Relaxed structures: FrCrSe2

Films of FrCrSe2 with (11-20) faces were cut to different thicknesses. Each has the bulk's composition, and bare surfaces. Indices refer to the conventional cell of the ordered crystal (R3m). The in-plane lattice was held at the bulk's, and all atoms relaxed.

FrCrSe2 (R3m), spin-polarized, relaxed in PBEsol (VASP):
{"group": "R3m", "cell": {"a": 3.864, "c": 24.069}, "sites": [["Cr", "3a", 0, 0, 0.168], ["Fr", "3a", 0, 0, 0.9993], ["Se", "3a", 0, 0, 0.5538], ["Se", "3a", 0, 0, 0.7816]]}

The (11-20) surface of FrCrSe2 (R3m), 3.9 Å film, spin-polarized, relaxed in r2SCAN (VASP):
8
Lattice="8.5208 0.0243 0 -1.8164 6.5313 0 0 0 14.9321" pbc="T T F"
Fr 7.822 2.459 5.859
Se 2.608 0.469 6.489
Se 4.518 4.451 6.481
Cr 2.657 5.727 7.417
Cr 3.565 2.461 7.515
Se 1.7 3.735 8.443
Se 5.426 1.185 8.451
Fr 6.914 5.724 9.073

The (11-20) surface of FrCrSe2 (R3m), 3.9 Å film, spin-polarized, relaxed in PBEsol (VASP):
8
Lattice="8.327 -0.0001 0 -1.7935 6.4489 0 0 0 14.9321" pbc="T T F"
Fr 7.638 2.414 5.888
Se 2.517 0.465 6.517
Se 4.435 4.363 6.518
Cr 2.579 5.638 7.39
Cr 3.475 2.414 7.542
Se 5.331 1.138 8.414
Se 1.62 3.689 8.415
Fr 6.741 5.639 9.044

The (11-20) surface of FrCrSe2 (R3m), 5.8 Å film, spin-polarized, relaxed in r2SCAN (VASP):
12
Lattice="8.5208 0.0243 0 -1.8164 6.5313 0 0 0 16.8643" pbc="T T F"
Fr -0.743 3.308 5.664
Se 1.2 6.413 6.45
Se 4.199 4.491 6.504
Cr 3.576 2.196 6.953
Se 5.404 1.392 8.432
Se 1.753 3.062 8.432
Cr 2.683 5.482 8.432
Fr 6.745 6.311 8.432
Cr 3.576 2.196 9.912
Se 4.199 4.491 10.361
Se 1.2 6.413 10.415
Fr -0.743 3.308 11.2

The (11-20) surface of FrCrSe2 (R3m), 5.8 Å film, spin-polarized, relaxed in PBEsol (VASP):
12
Lattice="8.327 -0.0001 0 -1.7935 6.4489 0 0 0 16.8643" pbc="T T F"
Fr -0.769 3.288 5.726
Se 4.089 4.41 6.538
Se 1.178 6.314 6.476
Cr 3.487 2.148 6.985
Se 5.293 1.358 8.432
Se 1.695 3.019 8.432
Cr 2.612 5.402 8.432
Fr 6.589 6.216 8.432
Cr 3.487 2.148 9.879
Se 4.089 4.41 10.327
Se 1.178 6.314 10.388
Fr -0.769 3.288 11.138

The (11-20) surface of FrCrSe2 (R3m), 7.7 Å film, spin-polarized, relaxed in r2SCAN (VASP):
16
Lattice="8.5208 0.0243 0 -1.8164 6.5313 0 0 0 18.7964" pbc="T T F"
Fr 0.609 3.368 5.037
Se 2.904 0.02 6.325
Se 3.925 4.463 6.389
Cr 3.505 2.23 7.081
Fr 6.5 6.333 7.996
Cr 2.467 5.449 8.317
Se 1.7 2.973 8.523
Se 5.079 1.351 8.638
Se 4.171 4.616 10.158
Se 0.792 6.239 10.273
Cr 3.375 2.183 10.48
Fr 7.408 3.068 10.801
Cr 2.596 5.495 11.715
Se 4.834 1.197 12.408
Se 1.996 3.285 12.472
Fr 1.517 0.102 13.759

The (11-20) surface of FrCrSe2 (R3m), 7.7 Å film, spin-polarized, relaxed in PBEsol (VASP):
16
Lattice="8.327 -0.0001 0 -1.7935 6.4489 0 0 0 18.7964" pbc="T T F"
Fr 0.666 3.328 5.099
Se 2.922 0.065 6.33
Se 3.769 4.335 6.418
Cr 3.39 2.183 7.282
Fr 6.324 6.23 7.882
Cr 2.377 5.367 8.305
Se 1.549 2.948 8.592
Se 5.013 1.304 8.721
Se 4.117 4.529 10.076
Se 0.652 6.173 10.204
Cr 3.274 2.143 10.492
Fr 7.221 3.005 10.914
Cr 2.493 5.408 11.514
Se 4.666 1.111 12.379
Se 2.025 3.29 12.466
Fr 1.563 0.103 13.698
